Relaxed structures from a DFT study of SiH2Cl2 adsorbed on Si(111), with one CH3 on each top Si atom

They can include metastable forms and reference structures, such as a clean host or a free molecule. Learned potentials proposed many of the starting structures, and made any amorphous part.

A slab (C9Cl2H38Si55), relaxed in r2SCAN+rVV10 with the first 27 atoms held:
104
Lattice="11.531 0 0 -5.7655 9.9862 0 0 0 32" pbc="T T F"
H 1.919 1.111 5
H 5.762 1.111 5
H 9.606 1.111 5
H -0.003 4.44 5
H 3.841 4.44 5
H 7.684 4.44 5
H -1.925 7.769 5
H 1.919 7.769 5
H 5.762 7.769 5
Si 1.922 1.11 6.495
Si 5.766 1.11 6.495
Si 9.609 1.11 6.495
Si 0 4.438 6.495
Si 3.844 4.438 6.495
Si 7.687 4.438 6.495
Si -1.922 7.767 6.495
Si 1.922 7.767 6.495
Si 5.766 7.767 6.495
Si 0 0 7.28
Si 3.844 0 7.28
Si 7.687 0 7.28
Si -1.922 3.329 7.28
Si 1.922 3.329 7.28
Si 5.766 3.329 7.28
Si -3.844 6.657 7.28
Si 0 6.657 7.28
Si 3.844 6.657 7.28
Si 3.843 0.001 9.629
Si 7.687 0.001 9.629
Si 11.53 -0.001 9.628
Si -1.923 3.329 9.628
Si 1.922 3.329 9.628
Si 5.765 3.329 9.629
Si -3.845 6.659 9.628
Si -0.001 6.659 9.628
Si 3.845 6.659 9.628
Si 0 2.218 10.41
Si 3.844 2.22 10.415
Si 7.687 2.22 10.416
Si -1.923 5.549 10.41
Si 1.923 5.549 10.41
Si 5.766 5.548 10.416
Si -3.844 8.877 10.414
Si 0 8.877 10.415
Si 3.843 8.877 10.416
Si -0.001 2.216 12.758
Si 3.843 2.219 12.765
Si 7.688 2.22 12.766
Si 1.924 5.549 12.758
Si 5.767 5.548 12.767
Si -1.925 5.55 12.758
Si -3.845 8.878 12.764
Si -0.001 8.877 12.764
Si 3.842 8.876 12.767
Si 0 4.438 13.534
Si 1.921 1.111 13.556
Si 5.766 1.11 13.556
Si 9.61 1.109 13.556
Si 3.844 4.438 13.554
Si 7.69 4.438 13.558
Si -1.923 7.768 13.553
Si 1.92 7.765 13.556
Si 5.766 7.767 13.557
C 0.007 4.441 15.437
C 1.916 1.114 15.462
C 5.767 1.111 15.462
C 9.615 1.113 15.462
C 3.842 4.441 15.461
C 7.701 4.443 15.464
C -1.92 7.766 15.458
C 1.918 7.759 15.464
C 5.767 7.769 15.463
H 0.634 3.635 15.822
H -0.999 4.303 15.835
H 2.828 4.321 15.848
H 0.393 5.388 15.819
H -1.314 6.946 15.847
H 2.516 0.292 15.857
H 6.373 0.292 15.853
H 10.221 0.293 15.853
H 0.902 1.007 15.85
H 4.754 0.995 15.853
H 8.604 1.001 15.857
H 2.326 2.047 15.854
H 6.173 2.046 15.852
H 10.026 2.046 15.852
H 4.45 3.624 15.853
H 8.308 3.624 15.855
H 6.69 4.331 15.861
H 4.243 5.377 15.851
H 8.113 5.377 15.851
H 2.522 6.936 15.851
H 6.373 6.949 15.854
H 0.905 7.646 15.854
H -2.931 7.651 15.852
H 4.755 7.654 15.854
H -1.512 8.7 15.85
H 2.328 8.691 15.858
H 6.174 8.704 15.852
H 1.539 4.956 18.212
Cl -0.026 2.585 18.66
Cl -1.194 5.724 18.683
Si 0.419 4.535 19.072
H 0.734 4.641 20.506

A slab (C9Cl2H38Si55), relaxed in r2SCAN+rVV10 with the first 27 atoms held:
104
Lattice="11.531 0 0 -5.7655 9.9862 0 0 0 32" pbc="T T F"
H 1.919 1.111 5
H 5.762 1.111 5
H 9.606 1.111 5
H -0.003 4.44 5
H 3.841 4.44 5
H 7.684 4.44 5
H -1.925 7.769 5
H 1.919 7.769 5
H 5.762 7.769 5
Si 1.922 1.11 6.495
Si 5.766 1.11 6.495
Si 9.609 1.11 6.495
Si 0 4.438 6.495
Si 3.844 4.438 6.495
Si 7.687 4.438 6.495
Si -1.922 7.767 6.495
Si 1.922 7.767 6.495
Si 5.766 7.767 6.495
Si 0 0 7.28
Si 3.844 0 7.28
Si 7.687 0 7.28
Si -1.922 3.329 7.28
Si 1.922 3.329 7.28
Si 5.766 3.329 7.28
Si -3.844 6.657 7.28
Si 0 6.657 7.28
Si 3.844 6.657 7.28
Si 0 0.001 9.629
Si 3.844 0 9.629
Si 7.686 0.001 9.628
Si -1.922 3.328 9.629
Si 1.921 3.329 9.629
Si 5.765 3.327 9.628
Si -3.844 6.657 9.629
Si -0.001 6.657 9.629
Si 3.843 6.658 9.629
Si 0 2.219 10.416
Si 3.843 2.218 10.416
Si 7.687 2.22 10.416
Si -1.922 5.547 10.415
Si 1.922 5.548 10.415
Si 5.765 5.546 10.411
Si -3.843 8.877 10.412
Si 0.001 8.876 10.415
Si 3.842 8.877 10.411
Si 0 2.217 12.766
Si 3.842 2.215 12.767
Si 7.686 2.22 12.768
Si -1.922 5.546 12.765
Si 1.921 5.546 12.766
Si 5.765 5.544 12.759
Si -3.841 8.875 12.76
Si 0.002 8.875 12.766
Si 3.841 8.878 12.76
Si 5.765 7.766 13.536
Si 1.92 1.105 13.56
Si 5.766 1.108 13.558
Si 9.609 1.109 13.556
Si 0 4.436 13.557
Si 3.844 4.435 13.553
Si 7.687 4.439 13.559
Si -1.92 7.765 13.554
Si 1.924 7.765 13.559
C 5.761 7.758 15.44
C 1.919 1.097 15.467
C 5.766 1.108 15.465
C 9.612 1.104 15.462
C 0.002 4.438 15.463
C 3.848 4.439 15.46
C 7.682 4.447 15.466
C -1.924 7.765 15.459
C 1.927 7.768 15.466
H 10.22 0.285 15.85
H 4.249 5.379 15.843
H 6.37 6.939 15.825
H 4.745 7.638 15.823
H -2.938 7.653 15.846
H 6.162 8.691 15.84
H 2.519 0.272 15.856
H 6.37 0.287 15.855
H 0.906 0.986 15.858
H 4.753 0.994 15.855
H 8.601 0.984 15.855
H 2.331 2.028 15.862
H 6.174 2.042 15.855
H 10.017 2.038 15.856
H 0.609 3.619 15.854
H 4.462 3.626 15.852
H 8.289 3.63 15.862
H -1.01 4.323 15.855
H 2.837 4.318 15.853
H 6.668 4.329 15.853
H 0.409 5.374 15.851
H 8.084 5.384 15.856
H -1.323 6.943 15.853
H 2.529 6.946 15.858
H 0.915 7.659 15.858
H -1.517 8.698 15.853
H 2.341 8.7 15.856
H 5.077 6.207 18.181
Cl -4.036 7.69 18.681
Cl 4.388 8.95 18.699
Si 5.528 7.296 19.066
H 5.398 6.956 20.493

A slab (C9Cl2H38Si55), relaxed in r2SCAN+rVV10 with the first 27 atoms held:
104
Lattice="11.531 0 0 -5.7655 9.9862 0 0 0 32" pbc="T T F"
H 1.919 1.111 5
H 5.762 1.111 5
H 9.606 1.111 5
H -0.003 4.44 5
H 3.841 4.44 5
H 7.684 4.44 5
H -1.925 7.769 5
H 1.919 7.769 5
H 5.762 7.769 5
Si 1.922 1.11 6.495
Si 5.766 1.11 6.495
Si 9.609 1.11 6.495
Si 0 4.438 6.495
Si 3.844 4.438 6.495
Si 7.687 4.438 6.495
Si -1.922 7.767 6.495
Si 1.922 7.767 6.495
Si 5.766 7.767 6.495
Si 0 0 7.28
Si 3.844 0 7.28
Si 7.687 0 7.28
Si -1.922 3.329 7.28
Si 1.922 3.329 7.28
Si 5.766 3.329 7.28
Si -3.844 6.657 7.28
Si 0 6.657 7.28
Si 3.844 6.657 7.28
Si -0.001 0.001 9.629
Si 3.843 0 9.628
Si 7.687 0 9.628
Si -1.921 3.329 9.628
Si 1.92 3.33 9.628
Si 5.765 3.33 9.628
Si -3.844 6.658 9.629
Si -0.001 6.657 9.628
Si 3.843 6.658 9.629
Si 0.001 2.219 10.416
Si 3.842 2.22 10.41
Si 7.689 2.22 10.411
Si -1.922 5.548 10.415
Si 1.921 5.549 10.415
Si 5.766 5.548 10.414
Si -3.844 8.877 10.415
Si 0 8.875 10.411
Si 3.844 8.877 10.415
Si 0.001 2.218 12.767
Si 3.841 2.22 12.757
Si 7.69 2.219 12.759
Si -1.923 5.546 12.765
Si 1.92 5.55 12.765
Si 5.766 5.548 12.764
Si -3.844 8.876 12.765
Si -0.001 8.873 12.759
Si 3.843 8.876 12.765
Si 5.766 1.108 13.535
Si 1.925 1.108 13.557
Si 9.609 1.109 13.556
Si 0 4.437 13.556
Si 3.843 4.439 13.55
Si 7.686 4.436 13.557
Si -1.922 7.765 13.555
Si 1.921 7.769 13.557
Si 5.765 7.767 13.555
C 5.762 1.117 15.438
C 1.934 1.112 15.464
C 9.607 1.111 15.462
C 0.002 4.439 15.462
C 3.85 4.436 15.456
C 7.688 4.433 15.464
C -1.918 7.771 15.46
C 1.918 7.775 15.464
C 5.768 7.767 15.462
H 6.372 0.307 15.841
H 4.747 0.996 15.822
H 2.342 2.048 15.849
H 6.161 2.059 15.819
H 4.466 3.62 15.837
H 4.251 5.372 15.848
H -1.508 8.706 15.847
H 2.543 0.294 15.855
H 10.213 0.293 15.855
H 0.923 0.998 15.86
H 8.595 0.997 15.854
H 10.012 2.047 15.852
H 0.609 3.621 15.852
H 8.287 3.609 15.854
H -1.01 4.324 15.855
H 2.841 4.309 15.853
H 6.675 4.323 15.856
H 0.409 5.375 15.851
H 8.1 5.364 15.855
H 6.375 6.948 15.851
H -1.312 6.952 15.853
H 2.522 6.956 15.858
H -2.93 7.66 15.854
H 0.904 7.664 15.854
H 4.756 7.653 15.854
H 2.325 8.71 15.852
H 6.176 8.702 15.851
H 4.633 2.525 18.079
Cl 7.362 1.855 18.703
Cl -0.995 9.715 18.74
Si 5.355 1.664 19.031
H 5.081 2.021 20.433

A slab (C9Cl2H38Si55), relaxed in r2SCAN+rVV10 with the first 27 atoms held:
104
Lattice="11.531 0 0 -5.7655 9.9862 0 0 0 32" pbc="T T F"
H 1.919 1.111 5
H 5.762 1.111 5
H 9.606 1.111 5
H -0.003 4.44 5
H 3.841 4.44 5
H 7.684 4.44 5
H -1.925 7.769 5
H 1.919 7.769 5
H 5.762 7.769 5
Si 1.922 1.11 6.495
Si 5.766 1.11 6.495
Si 9.609 1.11 6.495
Si 0 4.438 6.495
Si 3.844 4.438 6.495
Si 7.687 4.438 6.495
Si -1.922 7.767 6.495
Si 1.922 7.767 6.495
Si 5.766 7.767 6.495
Si 0 0 7.28
Si 3.844 0 7.28
Si 7.687 0 7.28
Si -1.922 3.329 7.28
Si 1.922 3.329 7.28
Si 5.766 3.329 7.28
Si -3.844 6.657 7.28
Si 0 6.657 7.28
Si 3.844 6.657 7.28
Si 0 0.001 9.629
Si 3.843 -0.001 9.628
Si 7.687 0.001 9.629
Si -1.922 3.329 9.629
Si 1.921 3.329 9.628
Si 5.766 3.329 9.629
Si -3.843 6.658 9.629
Si -0.001 6.659 9.628
Si 3.844 6.658 9.629
Si 0 2.22 10.415
Si 3.844 2.218 10.41
Si 7.688 2.219 10.415
Si -1.921 5.548 10.416
Si 1.921 5.549 10.411
Si 5.767 5.549 10.412
Si -3.844 8.876 10.416
Si 0 8.877 10.415
Si 3.844 8.877 10.415
Si 0 2.22 12.765
Si 3.844 2.217 12.758
Si 7.687 2.219 12.765
Si -1.92 5.547 12.767
Si 5.769 5.548 12.76
Si 1.92 5.55 12.759
Si -3.845 8.874 12.767
Si -0.001 8.878 12.766
Si 3.844 8.876 12.765
Si 3.844 4.438 13.537
Si 1.923 1.108 13.552
Si 5.765 1.111 13.557
Si 9.61 1.109 13.556
Si 0.003 4.438 13.559
Si 7.689 4.438 13.556
Si -1.921 7.766 13.557
Si 1.922 7.768 13.554
Si 5.764 7.765 13.559
C 3.842 4.431 15.441
C 1.928 1.115 15.459
C 5.764 1.117 15.464
C 9.612 1.111 15.462
C 0.012 4.439 15.466
C 7.685 4.438 15.462
C -1.918 7.768 15.464
C 1.928 7.766 15.459
C 5.765 7.76 15.465
H 2.337 2.053 15.839
H 4.44 3.603 15.826
H 2.825 4.325 15.823
H 4.255 5.358 15.842
H 2.54 6.949 15.846
H 2.536 0.298 15.852
H 6.371 0.3 15.857
H 10.219 0.292 15.853
H 0.917 1.003 15.854
H 4.751 1 15.854
H 8.6 0.997 15.855
H 10.019 2.047 15.85
H 6.167 2.053 15.854
H 0.613 3.615 15.854
H 8.288 3.617 15.854
H -1 4.332 15.861
H 6.672 4.326 15.851
H 0.429 5.37 15.857
H 8.093 5.372 15.854
H 6.372 6.941 15.854
H -1.309 6.951 15.854
H 0.918 7.643 15.855
H 4.753 7.641 15.857
H -2.93 7.65 15.856
H -1.513 8.704 15.852
H 2.331 8.701 15.851
H 6.169 8.694 15.858
H 2.872 2.991 18.153
Cl 5.521 3.962 18.724
Cl 2.723 5.811 18.707
Si 3.507 3.959 19.065
H 3.281 3.631 20.483
